Relaxed crystal structures

ScCoBe4 (Cmmm), relaxed in r2SCAN:
{"group": "Cmmm", "cell": {"a": 4.465, "b": 8.259, "c": 3.491}, "sites": [["Sc", "2a", 0, 0, 0], ["Co", "2c", 0.5, 0, 0.5], ["Be", "4i", 0, 0.3263, 0], ["Be", "4f", 0.25, 0.25, 0.5]]}

Sc2CoC3 (Amm2), relaxed in r2SCAN:
{"group": "Amm2", "cell": {"a": 4.29, "b": 3.414, "c": 17.849}, "sites": [["Sc", "2a", 0, 0, 0.5], ["Sc", "2b", 0.5, 0, 0.6404], ["Sc", "2a", 0, 0, 0.789], ["Sc", "2b", 0.5, 0, 0.3739], ["Co", "2b", 0.5, 0, 0.001], ["Co", "2a", 0, 0, 0.1743], ["C", "4c", 0.1671, 0, 0.9164], ["C", "4c", 0.1698, 0, 0.0768], ["C", "4c", 0.3394, 0, 0.2465]]}

Co4Be3Si (Im-3m), relaxed in r2SCAN:
{"group": "Im-3m", "cell": {"a": 5.232}, "sites": [["Co", "8c", 0.25, 0.25, 0.25], ["Be", "6b", 0, 0.5, 0.5], ["Si", "2a", 0, 0, 0]]}

Co5Be4Si (P4/m), relaxed in r2SCAN:
{"group": "P4/m", "cell": {"a": 5.806, "c": 2.617}, "sites": [["Co", "1d", 0.5, 0.5, 0.5], ["Co", "4k", 0.0989, 0.3079, 0.5], ["Be", "4j", 0.397, 0.2075, 0], ["Si", "1a", 0, 0, 0]]}
